Relaxed point defects in Cd7ZnTe8 (F-43m)

Each is one defect in a periodic cell, named by the atoms that it adds and removes. Nearby atoms may have rearranged, and its site needn't be the most stable one. Unless it was free, the lattice is the bulk crystal's, which may come from another functional.

One Te vacancy (Cd28Te31Zn4, charge -2), relaxed in r2SCAN+rVV10:
63
Lattice="0 12.9239 0 -12.9239 0 0 0 0 12.9239" pbc="T T T"
Cd -2.818 10.114 0.065
Te -1.555 1.5 1.495
Te -8.011 1.564 1.472
Te -11.369 4.921 1.473
Te -11.426 11.374 1.491
Te -4.844 4.825 1.571
Te -1.538 7.976 1.587
Te -8.102 8.082 1.57
Te -4.959 11.394 1.587
Cd -9.721 0.001 3.116
Cd -0.003 3.204 3.117
Cd -3.238 0.048 3.208
Cd -6.491 3.228 3.2
Cd -9.698 6.435 3.198
Cd -3.225 6.453 3.226
Cd -12.877 9.694 3.207
Cd -6.476 9.702 3.226
Te -1.587 4.824 4.847
Te -8.101 11.341 4.848
Te -11.353 1.573 4.853
Te -4.871 1.644 4.885
Te -8.012 4.915 4.922
Te -4.938 7.991 4.915
Te -11.282 8.057 4.881
Te -1.547 11.382 4.891
Zn -12.893 0.036 6.429
Cd -9.694 3.23 6.469
Cd -3.222 3.261 6.519
Zn -6.469 6.462 6.502
Cd -0.009 6.473 6.528
Cd -9.667 9.707 6.517
Cd -3.239 9.689 6.453
Cd -6.453 12.915 6.532
Te -1.531 1.55 7.992
Te -11.376 11.398 7.991
Te -4.901 4.951 8.082
Te -7.979 8.028 8.082
Te -1.555 8.186 8.147
Te -8.093 1.621 8.154
Te -11.304 4.834 8.151
Te -4.739 11.372 8.151
Cd -3.207 6.556 9.742
Cd -6.373 9.72 9.741
Cd -9.809 0.051 9.776
Cd -12.879 3.122 9.773
Cd -6.339 3.154 9.778
Cd -9.772 6.586 9.779
Cd -0.521 10.419 9.788
Cd -2.502 12.401 9.792
Te -4.694 1.333 11.253
Te -8.081 4.845 11.304
Te -11.594 8.234 11.252
Te -1.538 4.912 11.371
Te -8.016 11.389 11.37
Te -11.597 1.334 11.515
Te -4.645 8.283 11.453
Cd -0.89 12.039 12.692
Cd -9.808 3.125 12.809
Zn -6.392 0.025 12.872
Cd -3.224 3.151 12.869
Zn -12.906 6.542 12.874
Cd -6.383 6.543 12.852
Cd -9.775 9.703 12.867

One Te vacancy (Cd28Te31Zn4, charge -1, atomic moments summing to 0.5 μB), relaxed in r2SCAN+rVV10:
63
Lattice="0 12.9239 0 -12.9239 0 0 0 0 12.9239" pbc="T T T"
Te -1.545 1.447 1.447
Te -11.48 11.382 1.444
Te -8.007 1.547 1.494
Te -11.383 4.92 1.493
Te -1.536 8.028 1.55
Te -4.901 11.393 1.549
Te -4.832 4.825 1.578
Te -8.103 8.095 1.577
Cd -0.008 3.177 3.118
Cd -9.751 12.92 3.116
Cd -3.214 0.046 3.214
Cd -6.482 3.229 3.208
Cd -9.7 6.446 3.206
Cd -3.217 6.475 3.212
Cd -12.883 9.716 3.213
Cd -6.453 9.711 3.211
Te -1.589 4.824 4.845
Te -8.103 11.339 4.843
Te -11.375 1.552 4.872
Te -4.855 1.63 4.877
Te -8.006 4.924 4.918
Te -4.926 8.003 4.914
Te -11.298 8.074 4.876
Te -1.542 11.386 4.906
Cd -9.693 3.233 6.445
Cd -3.234 9.695 6.449
Zn -12.905 0.024 6.464
Cd -3.208 3.231 6.529
Zn -6.46 6.47 6.496
Cd -0.022 6.501 6.531
Cd -9.697 9.72 6.526
Cd -6.428 12.905 6.532
Te -1.546 1.499 8.056
Te -8.095 1.611 8.125
Te -11.316 4.834 8.122
Te -4.891 4.942 8.062
Te -7.986 8.038 8.062
Te -11.429 11.382 8.054
Te -1.565 8.223 8.187
Te -4.705 11.364 8.188
Cd -6.363 3.168 9.739
Cd -3.21 6.533 9.731
Cd -9.758 6.564 9.738
Cd -6.393 9.717 9.731
Cd -9.791 0.049 9.764
Cd -12.877 3.138 9.762
Cd -0.432 10.284 9.936
Cd -2.64 12.493 9.936
Te -4.727 1.364 11.277
Te -8.084 4.842 11.302
Te -11.564 8.198 11.278
Te -1.538 4.91 11.368
Te -4.676 8.251 11.428
Te -8.016 11.389 11.368
Te -11.561 1.367 11.498
Cd -0.757 12.171 12.489
Cd -9.784 3.143 12.85
Zn -6.406 0.011 12.879
Cd -3.209 3.161 12.88
Zn -12.921 6.522 12.88
Cd -6.401 6.525 12.875
Cd -9.766 9.718 12.878
Cd -2.865 10.064 12.898

One interstitial Te atom (Cd28Te33Zn4, charge -2), loosely relaxed in r2SCAN+rVV10:
65
Lattice="0 12.9239 0 -12.9239 0 0 0 0 12.9239" pbc="T T T"
Zn -0.117 6.362 0.083
Zn -6.306 0.18 0.316
Te -11.367 4.894 1.546
Te -1.575 8.036 1.55
Te -8.079 1.618 1.641
Te -1.621 1.619 1.609
Te -4.845 4.841 1.607
Te -8.117 8.088 1.577
Te -11.303 11.274 1.581
Te -4.863 11.325 1.64
Cd -6.468 3.225 3.216
Cd -12.891 3.253 3.189
Cd -9.704 6.474 3.234
Cd -3.205 6.493 3.182
Cd -12.913 9.691 3.244
Cd -3.235 12.915 3.217
Cd -6.485 9.652 3.257
Cd -9.739 12.907 3.259
Te -4.871 1.59 4.842
Te -8.076 4.787 4.841
Te -1.628 4.835 4.812
Te -11.452 1.572 4.878
Te -4.887 7.935 4.864
Te -11.295 8.091 4.904
Te -8.137 11.254 4.885
Te -1.672 11.318 4.852
Zn -0.331 0.167 6.283
Zn -6.285 6.116 6.255
Cd -3.233 3.216 6.436
Cd -9.739 3.176 6.482
Cd -0.021 6.442 6.455
Cd -3.291 9.647 6.479
Cd -6.493 12.897 6.465
Cd -9.682 9.663 6.675
Te -7.684 7.642 7.673
Te -11.733 11.665 7.685
Te -1.664 1.604 8.05
Te -4.86 4.784 8.037
Te -8.139 1.536 8.123
Te -11.294 4.876 8.1
Te -1.595 8.089 8.098
Te -4.925 11.253 8.121
Te -9.53 9.824 9.517
Cd -9.626 6.702 9.585
Cd -12.704 9.748 9.604
Cd -12.91 3.218 9.681
Cd -6.494 3.18 9.715
Cd -3.26 6.471 9.67
Cd -6.699 9.68 9.699
Cd -9.713 12.672 9.691
Cd -3.286 12.9 9.717
Te -11.298 1.539 11.268
Te -8.129 4.877 11.252
Te -1.584 4.887 11.345
Te -4.923 8.087 11.273
Te -1.593 11.266 11.26
Te -4.897 1.572 11.433
Te -11.554 7.838 11.541
Te -7.724 11.678 11.736
Cd -9.636 9.757 12.716
Cd -9.705 3.22 12.871
Cd -3.216 3.247 12.889
Cd -6.491 6.437 12.911
Cd -3.257 9.695 12.877
Cd -0.023 12.904 12.911

One interstitial Te atom (Cd28Te33Zn4, charge -1, atomic moments summing to 0.6 μB), relaxed in r2SCAN+rVV10:
65
Lattice="0 12.9239 0 -12.9239 0 0 0 0 12.9239" pbc="T T T"
Cd -6.5 6.458 0.033
Cd -3.263 9.7 0.003
Zn -6.326 0.186 0.315
Te -11.377 4.927 1.521
Te -1.587 8.004 1.506
Te -8.096 1.629 1.621
Te -1.617 1.626 1.607
Te -4.837 4.85 1.612
Te -8.122 8.064 1.643
Te -11.328 11.291 1.614
Te -4.876 11.349 1.647
Cd -3.219 0.009 3.234
Cd -6.44 3.19 3.189
Cd -12.895 3.258 3.192
Cd -3.221 6.497 3.207
Cd -0.075 9.686 3.176
Cd -9.743 0.013 3.252
Cd -9.706 6.419 3.283
Cd -6.479 9.665 3.258
Te -8.008 4.759 4.833
Te -1.629 4.847 4.816
Te -11.403 8.089 4.803
Te -8.101 11.312 4.849
Te -11.458 1.553 4.907
Te -4.867 1.589 4.854
Te -4.905 7.975 4.907
Te -1.632 11.339 4.862
Zn -0.276 0.123 6.359
Cd -3.274 3.268 6.429
Zn -6.281 6.247 6.368
Cd -9.903 9.862 6.431
Cd -6.506 0.007 6.503
Cd -9.742 3.208 6.46
Cd 0.001 6.43 6.468
Cd -3.243 9.665 6.453
Te -8.433 7.233 7.289
Te -11.736 11.577 7.868
Te -1.691 1.611 8.011
Te -8.159 1.563 8.13
Te -11.422 4.744 8.12
Te -4.888 4.841 8.078
Te -1.614 8.069 8.083
Te -4.817 11.33 8.078
Te -8.876 9.724 9.09
Cd -9.611 12.552 9.629
Cd -3.246 0.035 9.733
Cd -0.036 3.1 9.733
Cd -6.5 3.176 9.716
Cd -3.194 6.432 9.695
Cd -9.73 6.457 9.673
Cd -12.89 9.739 9.661
Cd -6.315 10.009 10.021
Te -11.234 1.476 11.225
Te -8.101 4.853 11.31
Te -4.859 8.034 11.317
Te -1.632 11.309 11.329
Te -4.91 1.574 11.445
Te -1.511 4.899 11.369
Te -11.423 8.003 11.401
Te -7.867 11.644 11.811
Cd -12.904 0.023 12.915
Cd -9.759 3.205 12.867
Cd -3.199 3.273 12.894
Zn -0.006 6.48 12.915
Cd -9.659 9.723 12.861

Te in place of one Zn atom (Cd28Te33Zn3, charge +1, atomic moments summing to 0.6 μB), relaxed in r2SCAN+rVV10:
64
Lattice="0 12.9239 0 -12.9239 0 0 0 0 12.9239" pbc="T T T"
Zn -0.029 6.446 0.027
Cd -3.213 9.705 0.011
Zn -6.472 12.891 0.028
Te -8.027 1.533 1.506
Te -11.387 4.891 1.507
Te -1.543 8.024 1.545
Te -4.894 11.376 1.544
Te -1.612 1.619 1.611
Te -4.805 4.869 1.576
Te -8.052 8.113 1.58
Te -11.303 11.31 1.61
Cd -6.367 3.144 3.081
Cd -9.777 6.55 3.085
Cd -9.697 0.031 3.21
Cd -12.889 3.222 3.211
Cd -3.214 6.506 3.213
Cd -6.413 9.707 3.211
Cd -0.007 9.704 3.215
Cd -3.216 12.912 3.215
Te -8.224 4.694 4.61
Te -4.841 1.611 4.839
Te -1.581 4.869 4.807
Te -11.31 8.08 4.841
Te -8.049 11.339 4.806
Te -11.433 1.485 4.9
Te -4.887 8.034 4.884
Te -1.545 11.374 4.892
Cd -9.773 3.144 6.423
Cd -3.09 3.148 6.371
Cd -3.212 9.706 6.412
Cd -9.771 9.832 6.371
Cd -6.461 0.012 6.459
Cd -12.908 6.459 6.459
Zn -0.029 12.891 6.47
Te -6.867 6.055 6.86
Te -1.506 1.537 8.024
Te -1.579 8.113 8.05
Te -4.804 11.343 8.048
Te -11.384 11.413 8.025
Te -8.06 1.651 8.06
Te -11.267 4.86 8.057
Te -4.617 4.701 8.224
Te -8.217 8.307 8.226
Cd -9.675 0.027 9.674
Cd -3.206 0.036 9.696
Cd -12.891 3.247 9.671
Cd -12.888 9.713 9.696
Cd -6.426 3.148 9.774
Cd -9.772 6.496 9.771
Cd -3.084 6.554 9.777
Cd -6.363 9.841 9.777
Te -11.306 1.616 11.305
Te -8.062 4.86 11.27
Te -4.84 8.081 11.312
Te -1.611 11.311 11.303
Te -4.902 1.484 11.431
Te -1.507 4.891 11.381
Te -11.436 8.018 11.431
Te -8.029 11.412 11.384
Cd -12.92 0.002 12.919
Cd -9.675 3.245 12.894
Cd -3.21 3.221 12.883
Cd -6.462 6.46 12.908
Cd -9.7 9.708 12.885

Cd in place of one Te atom (Cd29Te31Zn4, charge +4), relaxed in r2SCAN+rVV10:
64
Lattice="0 12.9239 0 -12.9239 0 0 0 0 12.9239" pbc="T T T"
Cd -9.667 3.254 0.047
Zn -6.509 0.031 0.053
Zn -12.891 6.413 0.052
Cd -6.633 6.296 0.219
Cd -12.546 0.38 0.366
Cd -3.576 9.343 0.471
Te -7.995 1.581 1.591
Te -11.34 4.927 1.59
Te -1.473 8.003 1.592
Te -4.917 11.447 1.59
Te -1.649 1.66 1.656
Te -4.78 4.859 1.653
Te -8.067 8.147 1.658
Te -11.265 11.275 1.654
Cd -9.667 0.042 3.256
Cd -12.88 3.257 3.257
Cd -6.451 3.268 3.251
Cd -9.655 6.469 3.253
Cd -3.199 6.511 3.272
Cd -6.41 9.726 3.274
Cd -0.007 9.73 3.267
Cd -3.193 12.914 3.267
Te -4.769 1.67 4.849
Te -11.252 8.154 4.849
Te -11.338 1.584 4.933
Te -1.619 4.848 4.857
Te -7.999 4.924 4.928
Te -4.943 7.979 4.931
Te -8.074 11.305 4.859
Te -1.486 11.436 4.918
Cd -3.205 9.721 6.201
Cd -6.65 0.262 6.257
Cd -12.669 6.28 6.257
Zn -12.874 0.048 6.428
Cd -9.662 3.264 6.467
Cd -3.19 3.267 6.524
Zn -6.485 6.438 6.478
Cd -9.656 9.733 6.524
Te -1.461 1.579 8.015
Te -4.928 4.905 8.016
Te -8.018 7.995 8.016
Te -1.585 8.014 7.999
Te -4.914 11.34 7.997
Te -11.343 11.46 8.015
Te -8.062 1.669 8.146
Te -11.259 4.866 8.143
Cd -3.561 0.459 9.355
Cd -12.463 9.362 9.358
Cd -3.464 9.465 9.442
Cd -0.001 3.285 9.715
Cd -3.182 6.234 9.709
Cd -9.667 6.519 9.75
Cd -6.691 9.74 9.708
Cd -9.638 12.921 9.716
Cd -6.402 3.257 9.751
Te -11.261 1.661 11.267
Te -8.075 4.847 11.31
Te -4.912 8.012 11.328
Te -1.497 4.909 11.435
Te -8.014 11.425 11.434
Te -4.92 1.551 11.464
Te -11.371 8.002 11.465
Cd -3.21 3.266 12.904
Cd -9.657 9.714 12.904

Cd in place of one Te atom (Cd29Te31Zn4, charge -2), relaxed in r2SCAN+rVV10:
64
Lattice="0 12.9239 0 -12.9239 0 0 0 0 12.9239" pbc="T T T"
Zn -0.011 6.486 0.033
Cd -9.673 9.666 0.006
Zn -6.448 12.898 0.031
Cd -0.009 12.911 0.033
Cd -3.194 9.732 0.092
Te -8.085 1.483 1.483
Te -11.444 4.832 1.485
Te -1.68 1.581 1.631
Te -4.836 4.857 1.619
Te -1.534 8.013 1.613
Te -8.083 8.059 1.646
Te -11.334 11.25 1.635
Te -4.921 11.381 1.617
Cd -7.131 3.753 2.923
Cd -9.155 5.714 2.93
Cd -0.021 3.196 3.237
Cd -9.72 12.911 3.242
Cd -3.39 0.128 3.349
Cd -3.247 6.479 3.282
Cd -6.451 9.663 3.284
Cd -12.792 9.542 3.353
Te -5.136 1.936 4.678
Te -10.993 7.788 4.674
Te -1.55 11.377 4.822
Te -11.48 1.445 4.9
Te -1.591 4.855 4.883
Te -8.067 11.33 4.884
Te -4.845 8.073 4.976
Cd -7.898 4.996 5.388
Cd -9.729 3.261 6.176
Cd -6.448 0.169 6.421
Cd -3.337 3.243 6.418
Cd -12.77 6.5 6.419
Cd -9.682 9.577 6.413
Cd -3.173 9.765 6.423
Zn -0.058 12.859 6.438
Zn -6.359 6.514 6.563
Te -1.595 1.555 7.945
Te -11.36 11.326 7.945
Te -1.544 8.099 8.028
Te -4.841 11.393 8.023
Te -8.147 1.667 8.072
Te -11.292 4.805 8.095
Te -7.96 8.107 8.122
Te -4.788 4.95 8.153
Cd -0.071 3.264 9.642
Cd -9.652 12.863 9.632
Cd -3.229 0.055 9.69
Cd -6.46 3.246 9.674
Cd -9.669 6.472 9.675
Cd -3.094 6.501 9.745
Cd -12.864 9.698 9.69
Cd -6.44 9.821 9.72
Te -11.387 1.534 11.207
Te -4.775 8.161 11.293
Te -1.617 11.307 11.301
Te -4.941 1.538 11.394
Te -8.064 4.86 11.359
Te -1.525 4.906 11.439
Te -11.376 7.993 11.396
Te -8.024 11.39 11.428
Cd -9.772 3.151 12.829
Cd -3.252 3.239 12.912
Cd -6.386 6.549 12.915

Cd in place of one Te atom (Cd29Te31Zn4, charge -4), relaxed in r2SCAN+rVV10:
64
Lattice="0 12.9239 0 -12.9239 0 0 0 0 12.9239" pbc="T T T"
Cd -3.237 3.239 -0.001
Cd -9.675 9.682 0.009
Zn -0.002 6.47 0.1
Cd -0.493 12.42 0.147
Zn -6.454 12.922 0.101
Te -1.603 8.175 1.359
Te -4.751 11.32 1.359
Te -8.049 1.588 1.568
Te -11.341 4.878 1.573
Te -4.848 4.919 1.607
Te -7.997 8.073 1.617
Te -1.631 1.671 1.693
Te -11.251 11.285 1.698
Cd -3.115 6.612 3.105
Cd -6.316 9.82 3.113
Cd -6.452 3.259 3.203
Cd -9.672 6.479 3.207
Cd -0.03 9.611 3.2
Cd -3.315 12.901 3.193
Cd -9.692 0.049 3.272
Cd -12.882 3.237 3.275
Te -1.663 4.87 4.79
Te -8.062 11.268 4.793
Te -4.858 1.653 4.874
Te -8.023 4.904 4.93
Te -4.922 8.005 4.851
Te -11.277 8.069 4.88
Te -1.56 11.372 4.893
Te -11.424 1.505 4.991
Cd -6.542 0.033 6.42
Cd -12.903 6.385 6.426
Cd -3.245 9.676 6.434
Cd -9.711 3.214 6.466
Cd -3.102 3.206 6.526
Zn -6.444 6.483 6.454
Cd -9.726 9.827 6.531
Zn -0.045 12.882 6.6
Te -4.916 4.904 7.983
Te -8.027 8.009 7.982
Te -1.623 7.989 7.992
Te -4.96 11.283 7.98
Te -1.712 1.39 8.139
Te -8.168 1.562 8.142
Te -11.369 4.755 8.14
Te -11.539 11.222 8.144
Cd -6.476 3.245 9.657
Cd -9.672 6.433 9.651
Cd -3.302 6.506 9.711
Cd -6.434 9.618 9.72
Cd -0.069 3.048 9.754
Cd -9.877 12.864 9.754
Cd -0.599 9.356 10.347
Cd -0.797 12.112 10.336
Cd -3.549 12.318 10.29
Te -8.022 4.894 11.321
Te -5.035 1.625 11.433
Te -1.547 4.919 11.371
Te -11.277 7.874 11.444
Te -4.62 8.307 11.402
Te -8.01 11.381 11.375
Te -11.467 1.46 11.528
Cd -2.418 10.53 12.184
Cd -9.716 3.216 12.794
Cd -6.318 6.606 12.773

Cd in place of one Te atom (Cd29Te31Zn4, charge +3, atomic moments summing to 0.5 μB), relaxed in r2SCAN+rVV10:
64
Lattice="0 12.9239 0 -12.9239 0 0 0 0 12.9239" pbc="T T T"
Zn -6.498 0.012 0.024
Cd -9.651 3.273 0.022
Zn -12.911 6.426 0.024
Cd -6.486 6.438 0.083
Cd -3.452 9.469 0.297
Cd -12.542 0.382 0.367
Te -8.007 1.559 1.561
Te -4.816 4.843 1.619
Te -11.364 4.917 1.561
Te -1.504 8.005 1.563
Te -8.081 8.107 1.619
Te -4.917 11.418 1.562
Te -1.657 1.657 1.659
Te -11.267 11.266 1.658
Cd -6.475 3.249 3.232
Cd -9.674 6.448 3.233
Cd -3.224 6.479 3.24
Cd -6.444 9.7 3.239
Cd -9.649 0.027 3.269
Cd -12.897 3.276 3.269
Cd -0.028 9.718 3.267
Cd -3.205 12.895 3.266
Te -4.813 1.633 4.836
Te -11.29 8.11 4.836
Te -11.368 1.556 4.916
Te -8.015 4.909 4.91
Te -1.62 4.874 4.885
Te -4.959 7.964 4.896
Te -8.05 11.304 4.884
Te -1.531 11.392 4.933
Cd -3.252 9.671 6.285
Zn -12.901 0.023 6.432
Cd -6.496 0.108 6.412
Cd -9.682 3.241 6.436
Cd -12.817 6.429 6.413
Cd -3.219 3.232 6.49
Zn -6.491 6.433 6.461
Cd -9.691 9.705 6.49
Te -1.501 1.543 8.017
Te -4.943 4.881 7.997
Te -8.043 7.981 7.997
Te -1.686 8.056 8.048
Te -4.869 11.238 8.047
Te -11.38 11.423 8.017
Te -8.077 1.635 8.102
Te -11.289 4.847 8.1
Cd -3.398 0.221 9.512
Cd -12.7 9.524 9.51
Cd -6.432 3.225 9.718
Cd -0.023 3.274 9.696
Cd -3.228 6.298 9.672
Cd -9.699 6.49 9.717
Cd -6.625 9.695 9.671
Cd -9.648 12.9 9.696
Cd -2.826 10.101 10.056
Te -4.845 8.079 11.224
Te -11.26 1.663 11.255
Te -8.044 4.88 11.306
Te -4.909 1.519 11.42
Te -1.531 4.918 11.398
Te -11.404 8.014 11.42
Te -8.005 11.392 11.398
Cd -3.221 3.256 12.883
Cd -9.668 9.703 12.883

Cd in place of one Te atom (Cd29Te31Zn4, charge -1, atomic moments summing to 0.5 μB), relaxed in r2SCAN+rVV10:
64
Lattice="0 12.9239 0 -12.9239 0 0 0 0 12.9239" pbc="T T T"
Zn -0.02 6.478 0.032
Zn -6.449 12.896 0.028
Cd -0.014 12.911 0.031
Cd -3.197 9.729 0.073
Te -8.063 1.51 1.483
Te -11.408 4.863 1.492
Te -1.644 1.602 1.647
Te -4.829 4.872 1.592
Te -1.542 8.016 1.606
Te -8.061 8.09 1.6
Te -11.326 11.283 1.65
Te -4.914 11.378 1.608
Cd -7.089 3.777 2.92
Cd -9.106 5.792 2.904
Cd -9.696 0.019 3.241
Cd -12.906 3.227 3.241
Cd -3.373 0.128 3.322
Cd -3.247 6.479 3.271
Cd -12.793 9.55 3.329
Cd -6.449 9.67 3.276
Te -5.134 1.939 4.648
Te -10.984 7.787 4.643
Te -1.553 11.373 4.82
Te -11.4 1.525 4.934
Te -1.596 4.856 4.871
Te -8.071 11.325 4.872
Te -4.916 8.004 4.981
Cd -7.958 4.947 5.426
Cd -6.415 0.141 6.366
Cd -3.327 3.221 6.382
Cd -12.781 6.518 6.366
Cd -9.713 9.593 6.379
Cd -3.194 9.732 6.407
Zn -0.04 12.885 6.414
Cd -9.73 3.2 6.516
Zn -6.382 6.537 6.694
Te -1.601 1.549 7.927
Te -11.377 11.323 7.928
Te -1.548 8.088 8.001
Te -4.838 11.378 7.999
Te -8.071 1.576 8.137
Te -11.35 4.858 8.137
Te -4.817 4.911 8.125
Te -8.014 8.104 8.117
Cd -3.227 0.038 9.673
Cd -6.454 3.246 9.722
Cd -0.098 3.228 9.655
Cd -9.676 6.472 9.72
Cd -3.108 6.492 9.703
Cd -12.886 9.697 9.675
Cd -6.435 9.814 9.696
Cd -9.697 12.826 9.655
Te -11.385 1.54 11.214
Te -4.767 8.161 11.254
Te -1.617 11.308 11.295
Te -4.924 1.522 11.396
Te -8.066 4.859 11.367
Te -1.541 4.906 11.419
Te -11.398 8.001 11.396
Te -8.02 11.376 11.415
Cd -9.775 3.153 12.842
Cd -3.239 3.219 12.913
Cd -6.37 6.562 12.884
Cd -9.708 9.687 12.919

Cd in place of one Te atom (Cd29Te31Zn4, charge -3, atomic moments summing to 0.5 μB), relaxed in r2SCAN+rVV10:
64
Lattice="0 12.9239 0 -12.9239 0 0 0 0 12.9239" pbc="T T T"
Cd -3.243 3.248 -0.001
Cd -9.648 9.669 0.009
Cd -0.357 12.484 0.027
Zn -0.032 6.435 0.117
Zn -6.483 12.894 0.102
Te -1.637 8.15 1.358
Te -4.776 11.294 1.361
Te -8.066 1.56 1.577
Te -1.648 1.576 1.623
Te -11.365 4.852 1.586
Te -4.836 4.911 1.635
Te -7.995 8.072 1.648
Te -11.305 11.243 1.665
Cd -3.128 6.612 3.149
Cd -6.464 3.245 3.197
Cd 0 3.181 3.238
Cd -9.684 6.46 3.206
Cd -0.074 9.575 3.203
Cd -6.307 9.795 3.159
Cd -3.334 12.861 3.196
Cd -9.728 0.018 3.251
Te -1.631 4.871 4.797
Te -8.064 11.283 4.803
Te -4.871 1.629 4.857
Te -8.017 4.906 4.92
Te -11.302 8.05 4.87
Te -4.889 8.029 4.913
Te -1.57 11.355 4.893
Te -11.434 1.494 4.962
Cd -9.722 3.215 6.426
Zn -6.446 6.484 6.445
Cd -6.505 0.002 6.459
Cd -3.146 3.216 6.472
Cd -0.022 6.441 6.484
Cd -3.218 9.699 6.512
Cd -9.732 9.787 6.488
Zn -0.051 12.884 6.564
Te -4.908 4.913 7.975
Te -8.023 8.018 7.972
Te -1.711 1.427 8.085
Te -8.167 1.573 8.108
Te -11.365 4.763 8.111
Te -1.562 8.088 8.129
Te -11.521 11.23 8.105
Te -4.878 11.347 8.082
Cd -6.499 3.263 9.622
Cd -9.665 6.424 9.622
Cd -0.073 3.075 9.717
Cd -3.29 6.506 9.701
Cd -6.427 9.632 9.698
Cd -9.849 12.861 9.715
Cd -0.767 12.175 10.224
Cd -3.511 12.502 10.399
Cd -0.422 9.43 10.508
Te -8.031 4.893 11.318
Te -1.553 4.906 11.366
Te -4.666 8.264 11.39
Te -8.022 11.373 11.362
Te -11.425 1.501 11.472
Te -5.105 1.673 11.477
Te -11.239 7.81 11.5
Cd -2.536 10.459 12.117
Cd -9.7 3.227 12.836
Cd -6.337 6.577 12.82

Zn in place of one Te atom (Cd28Te31Zn5, charge +2), relaxed in r2SCAN+rVV10:
64
Lattice="0 12.9239 0 -12.9239 0 0 0 0 12.9239" pbc="T T T"
Cd -9.658 3.265 0.018
Zn -0.005 6.428 0.018
Cd -6.455 6.468 0.016
Zn -6.496 12.918 0.018
Cd -3.436 9.488 0.239
Cd -12.593 0.33 0.297
Te -8.014 1.548 1.552
Te -1.664 1.629 1.632
Te -4.844 4.848 1.619
Te -11.375 4.909 1.552
Te -1.515 8.011 1.563
Te -8.076 8.079 1.619
Te -11.294 11.258 1.631
Te -4.913 11.408 1.563
Cd -9.672 0.017 3.246
Cd -6.482 3.24 3.233
Cd -12.906 3.251 3.247
Cd -9.684 6.442 3.232
Cd -3.238 6.477 3.241
Cd -6.446 9.685 3.242
Cd -0.024 9.704 3.275
Cd -3.221 12.899 3.275
Te -4.844 1.617 4.848
Te -11.307 8.081 4.847
Te -11.376 1.547 4.908
Te -8.012 4.911 4.914
Te -1.618 4.854 4.857
Te -4.938 7.985 4.921
Te -8.069 11.305 4.858
Te -1.541 11.382 4.932
Zn -12.914 0.011 6.431
Cd -9.687 3.236 6.432
Cd -3.24 9.685 6.374
Cd -6.461 0.018 6.454
Cd -3.234 3.236 6.473
Zn -6.481 6.443 6.47
Cd -12.906 6.463 6.454
Cd -9.688 9.69 6.472
Te -1.508 1.549 8.014
Te -4.923 4.9 8.011
Te -8.023 8.002 8.011
Te -11.375 11.416 8.013
Te -8.069 1.622 8.078
Te -11.301 4.854 8.078
Te -1.662 8.078 8.075
Te -4.846 11.263 8.074
Cd -3.399 0.212 9.516
Cd -12.709 9.523 9.515
Cd -6.436 3.226 9.7
Cd -0.024 3.286 9.688
Cd -3.225 6.384 9.683
Cd -9.697 6.488 9.699
Cd -6.539 9.7 9.682
Cd -9.638 12.899 9.687
Zn -2.259 10.662 10.61
Te -11.27 1.653 11.243
Te -4.845 8.08 11.249
Te -8.058 4.866 11.301
Te -4.914 1.528 11.422
Te -1.545 4.921 11.39
Te -11.394 8.009 11.422
Te -8.002 11.38 11.389
Cd -3.233 3.269 12.893
Cd -9.652 9.689 12.892

Zn in place of one Te atom (Cd28Te31Zn5, charge +4), relaxed in r2SCAN+rVV10:
64
Lattice="0 12.9239 0 -12.9239 0 0 0 0 12.9239" pbc="T T T"
Zn -6.498 0.038 0.069
Cd -9.644 3.279 0.063
Zn -12.885 6.426 0.069
Cd -6.566 6.36 0.144
Cd -12.529 0.396 0.363
Cd -3.522 9.4 0.444
Te -7.986 1.59 1.605
Te -11.334 4.936 1.605
Te -4.787 4.88 1.643
Te -1.473 8.011 1.604
Te -8.046 8.136 1.645
Te -4.912 11.45 1.604
Te -1.636 1.666 1.663
Te -11.258 11.289 1.662
Cd -3.186 0 3.271
Cd -9.657 0.051 3.272
Cd -12.873 3.265 3.273
Cd -6.443 3.281 3.26
Cd -9.644 6.478 3.261
Cd -3.201 6.51 3.273
Cd -6.412 9.722 3.274
Cd 0.001 9.739 3.27
Te -11.336 1.586 4.949
Te -4.77 1.662 4.86
Te -7.99 4.932 4.939
Te -1.625 4.854 4.869
Te -4.937 7.986 4.934
Te -11.263 8.153 4.858
Te -8.07 11.299 4.869
Te -1.479 11.444 4.92
Cd -3.196 9.728 6.189
Cd -6.603 0.204 6.289
Cd -12.725 6.326 6.29
Zn -12.874 0.048 6.444
Cd -9.656 3.27 6.475
Cd -3.19 3.259 6.529
Zn -6.47 6.449 6.487
Cd -9.663 9.731 6.528
Te -1.457 1.583 8.028
Te -4.923 4.903 8.021
Te -8.018 7.997 8.019
Te -11.339 11.464 8.028
Te -8.043 1.654 8.133
Te -11.271 4.885 8.132
Te -1.648 8.091 8.086
Te -4.837 11.278 8.083
Zn -3.605 9.323 9.273
Cd -3.514 0.437 9.416
Cd -12.484 9.41 9.417
Cd -9.628 0.008 9.722
Cd -12.912 3.296 9.721
Cd -6.406 3.253 9.748
Cd -3.172 6.21 9.719
Cd -9.667 6.516 9.748
Cd -6.715 9.751 9.716
Te -4.817 8.107 11.248
Te -11.237 1.686 11.274
Te -8.057 4.864 11.31
Te -4.918 1.562 11.477
Te -1.486 4.909 11.453
Te -11.359 8.005 11.476
Te -8.014 11.437 11.452
Cd -3.206 3.273 12.922
Cd -9.651 9.719 12.922
